Relaxed structures: C2/m Sr2Ru3O10(110) on Fm-3m TaN(100)

2 cells of Sr2Ru3O10(110) on 8 of TaN(100), with [1-10] along [011]; the film is strained by +1.0% and −3.1% in the plane and +1.5% along its normal. The learned potential PET-MAD placed the film on the substrate, for up to three pairs of terminations. DFT then relaxed up to 6 Å on each side of the interface, with the rest of the substrate held and the rest of the film rigid, and the same atoms of each slab alone.

The interface (48 N, 60 O, 18 Ru, 12 Sr and 48 Ta atoms), relaxed in r2SCAN+rVV10:
186
Lattice="-6.2063 0 0 -3.1032 -12.4126 0 0 0 40.96" pbc="T T F"
N -6.484 -9.41 6.551
N -3.381 -9.41 6.551
N -6.484 -6.307 6.551
N -3.381 -6.307 6.551
N -6.484 -3.204 6.551
N -3.381 -3.204 6.551
N -3.381 -0.101 6.551
N -0.277 -0.101 6.551
Ta -8.037 -10.965 6.913
Ta -4.934 -10.965 6.913
Ta -8.037 -7.862 6.913
Ta -4.934 -7.862 6.913
Ta -4.934 -4.759 6.913
Ta -1.831 -4.759 6.913
Ta -4.934 -1.655 6.913
Ta -1.831 -1.655 6.913
Ta -6.444 -9.388 8.838
Ta -3.341 -9.388 8.838
Ta -6.444 -6.285 8.838
Ta -3.341 -6.285 8.838
Ta -6.444 -3.182 8.838
Ta -3.341 -3.182 8.838
Ta -3.341 -0.079 8.838
Ta -0.238 -0.079 8.838
N -7.995 -10.936 9.089
N -4.892 -10.936 9.089
N -7.995 -7.833 9.089
N -4.892 -7.833 9.089
N -4.892 -4.73 9.089
N -1.789 -4.73 9.089
N -4.892 -1.627 9.089
N -1.789 -1.627 9.089
N -6.507 -9.402 11.092
N -3.404 -9.402 11.092
N -6.507 -6.299 11.092
N -3.404 -6.299 11.092
N -6.507 -3.196 11.092
N -3.404 -3.196 11.092
N -3.404 -0.093 11.092
N -0.301 -0.093 11.092
Ta -8.05 -10.951 11.304
Ta -4.947 -10.951 11.304
Ta -8.05 -7.848 11.304
Ta -4.947 -7.848 11.304
Ta -4.947 -4.744 11.304
Ta -1.844 -4.744 11.304
Ta -4.947 -1.641 11.304
Ta -1.844 -1.641 11.304
Ta -3.265 -9.304 13.285
Ta -3.213 -6.465 13.32
Ta -6.436 -6.179 13.347
Ta -0.463 -0.009 13.325
N -4.976 -10.735 13.39
N -4.98 -7.855 13.413
N -4.635 -4.93 13.427
N -1.944 -4.645 13.398
Ta -6.369 -3.326 13.406
Ta -3.489 -3.085 13.386
N -1.684 -1.856 13.392
N -5.109 -1.465 13.38
Ta -3.338 -0.091 13.415
N -8.026 -10.987 13.487
N -7.819 -7.848 13.564
Ta -6.52 -9.409 13.854
Ta -5.042 -11.111 15.541
N -3.507 -9.402 15.495
N -3.271 -6.295 15.536
Ta -1.649 -4.814 15.5
Ta -4.935 -4.696 15.511
Ta -4.874 -1.74 15.463
Ta -1.946 -1.537 15.47
Ta -4.86 -7.74 15.595
N -6.429 -6.335 15.63
N -3.289 -3.269 15.645
N -6.535 -3.114 15.647
N -0.261 -0.094 15.564
N -3.578 -0.079 15.696
Ta -8.05 -10.734 15.754
Ta -8.019 -8.025 15.788
N -6.276 -9.376 16.072
N -4.985 -11.284 17.622
N -4.971 -1.695 17.648
N -4.659 -7.594 17.735
N -1.76 -4.76 17.684
N -4.806 -4.715 17.697
N -1.897 -1.652 17.674
N -8.139 -11.091 17.765
N -7.812 -7.504 17.765
Ta -0.297 -0.214 17.983
Ta -5.446 -9.405 18.141
Ta -6.555 -3.183 18.058
Ta -3.367 -3.158 18.077
Ta -3.508 -0.139 18.104
Ta -6.253 -6.156 18.253
Ta -3.112 -6.22 18.48
Ta -2.331 -9.19 18.677
O -4.052 -9.745 19.456
O -6.785 -9.371 19.485
O -3.198 -12.321 19.742
O -6.456 -3.451 19.843
O -3.908 -2.737 19.806
O -6.611 -12.338 19.878
O -2.849 -7.599 19.924
O -5.966 -6.343 19.994
O -2.922 -5.166 20.076
Ru -2.214 -3.252 20.62
O -1.65 -1.502 20.697
Ru -3.547 -10.96 21.119
Ru -3.751 -6.332 21.492
Ru -5.495 -12.39 21.576
Sr -5.669 -1.78 21.612
Sr -7.29 -8.107 21.659
O -6.114 -10.593 22.093
O -2.989 -9.566 22.312
O -4.944 -7.589 22.33
O -1.507 -3.738 22.293
O -4.303 -4.785 22.454
O -3.313 -1.313 22.649
O -3.786 -12.246 22.756
O -2.341 -6.484 22.808
Ru -4.867 -9.395 22.916
Ru -3.347 -3.231 22.984
Sr -6.406 -5.092 23.795
O -5.118 -2.819 23.831
Sr -7.985 -11.072 23.872
O -6.597 -8.969 23.873
O -4.29 -9.423 24.687
O -2.713 -3.149 24.756
Sr -3.104 -6.962 25.207
Sr -1.553 -0.755 25.207
O -5.63 -7.207 25.56
O -4.079 -1.001 25.56
O -6.316 -11.002 25.689
Ru -6.022 -9.089 25.727
O -4.764 -4.796 25.689
Ru -4.471 -2.882 25.727
O -8.934 -11.585 25.997
O -7.382 -5.379 25.997
O -7.866 -8.716 26.197
O -6.315 -2.51 26.197
Ru -7.389 -12.056 26.869
Ru -5.837 -5.849 26.869
O -5.364 -9.18 27.551
O -3.813 -2.974 27.551
O -4.304 -6.334 27.753
O -2.753 -0.128 27.753
Ru -7.208 -8.812 28.021
Ru -5.656 -2.606 28.021
O -6.908 -6.905 28.064
O -5.357 -0.699 28.064
O -7.603 -10.689 28.163
O -6.052 -4.483 28.163
Sr -3.916 -10.949 28.532
Sr -2.364 -4.743 28.532
O -2.744 -8.536 28.835
O -1.192 -2.33 28.835
O -6.763 -8.827 29.915
O -5.212 -2.621 29.915
Sr -5.521 -6.451 30.062
Sr -3.969 -0.245 30.062
Ru -2.313 -8.514 30.668
O -1.831 -6.724 30.669
Ru -0.762 -2.308 30.668
O -0.28 -0.518 30.669
O -8.718 -10.378 30.776
O -7.166 -4.171 30.776
O -5.04 -11.114 30.856
O -3.488 -4.908 30.856
O -4.223 -8.137 31.292
O -2.671 -1.931 31.292
Ru -3.535 -11.52 31.98
Ru -1.984 -5.314 31.98
O -8.121 -12.032 32.558
O -6.57 -5.826 32.558
Sr -6.342 -10.277 32.712
O -7.98 -8.532 32.699
Sr -4.79 -4.07 32.712
O -6.428 -2.325 32.699
Ru -3.572 -8.154 33.044
Ru -2.021 -1.948 33.044
O -3.927 -10.092 33.139
O -3.169 -6.273 33.087
O -2.375 -3.886 33.139
O -1.617 -0.067 33.087
O -4.498 -8.017 34.455
O -2.946 -1.81 34.455

The strained slab of C2/m Sr2Ru3O10(110) alone (60 O, 18 Ru and 12 Sr atoms), relaxed in r2SCAN+rVV10:
90
Lattice="-6.2063 0 0 -3.1032 -12.4126 0 0 0 28.8" pbc="T T F"
O -8.43 -9.933 7.1
O -6.875 -3.728 7.103
O -3.929 -11.617 8.237
O -3.136 -7.838 8.162
O -2.37 -5.415 8.237
O -1.583 -1.632 8.165
Ru -3.417 -9.782 8.296
Ru -1.862 -3.577 8.299
O -5.232 -9.402 8.614
O -3.677 -3.202 8.618
O -6.738 -12.16 8.7
Sr -6.931 -7.716 8.651
O -5.181 -5.946 8.701
Sr -5.381 -1.523 8.671
Ru -3.562 -6.399 9.286
Ru -2.014 -0.192 9.285
O -2.855 -9.767 10.098
O -1.296 -3.561 10.1
O -4.661 -7.52 10.539
O -2.099 -6.822 10.475
O -3.108 -1.315 10.54
O -0.55 -0.608 10.477
O -5.327 -11.182 10.62
O -3.767 -4.979 10.625
Ru -4.746 -9.415 10.665
Ru -3.19 -3.211 10.668
Sr -7.78 -11.519 11.268
Sr -6.225 -5.317 11.267
O -6.529 -9.096 11.426
O -4.975 -2.891 11.424
O -4.37 -9.383 12.496
O -2.817 -3.176 12.499
Sr -3.212 -6.961 12.788
Sr -1.661 -0.755 12.788
O -5.738 -7.207 13.141
O -4.186 -1.001 13.141
O -6.423 -11.002 13.27
Ru -6.13 -9.088 13.307
O -4.872 -4.795 13.27
Ru -4.578 -2.882 13.307
O -9.041 -11.585 13.578
O -7.49 -5.378 13.578
O -7.974 -8.716 13.778
O -6.422 -2.51 13.778
Ru -7.497 -12.055 14.45
Ru -5.945 -5.849 14.45
O -5.472 -9.18 15.131
O -3.92 -2.974 15.131
O -4.412 -6.334 15.333
O -2.861 -0.127 15.333
Ru -7.315 -8.812 15.601
O -7.016 -6.905 15.644
Ru -5.764 -2.606 15.601
O -5.464 -0.699 15.644
O -7.711 -10.689 15.743
O -6.16 -4.483 15.743
Sr -4.023 -10.949 16.112
Sr -2.472 -4.742 16.112
O -2.852 -8.536 16.415
O -1.3 -2.329 16.415
O -6.871 -8.826 17.495
O -5.319 -2.62 17.495
Sr -5.628 -6.451 17.642
Sr -4.077 -0.244 17.642
Ru -2.421 -8.514 18.248
O -1.939 -6.724 18.249
Ru -0.87 -2.307 18.248
O -0.387 -0.518 18.249
O -5.147 -11.114 18.436
O -2.619 -10.377 18.356
O -3.596 -4.907 18.436
O -1.068 -4.171 18.356
O -4.33 -8.137 18.872
O -2.779 -1.931 18.872
Ru -3.643 -11.52 19.561
Ru -2.091 -5.314 19.561
O -8.229 -12.032 20.139
O -6.678 -5.826 20.139
Sr -6.45 -10.276 20.292
O -8.088 -8.531 20.279
Sr -4.898 -4.07 20.292
O -6.536 -2.325 20.279
Ru -3.68 -8.154 20.625
Ru -2.128 -1.948 20.625
O -4.035 -10.092 20.719
O -3.276 -6.272 20.667
O -2.483 -3.885 20.719
O -1.725 -0.066 20.667
O -4.605 -8.016 22.035
O -3.054 -1.81 22.035
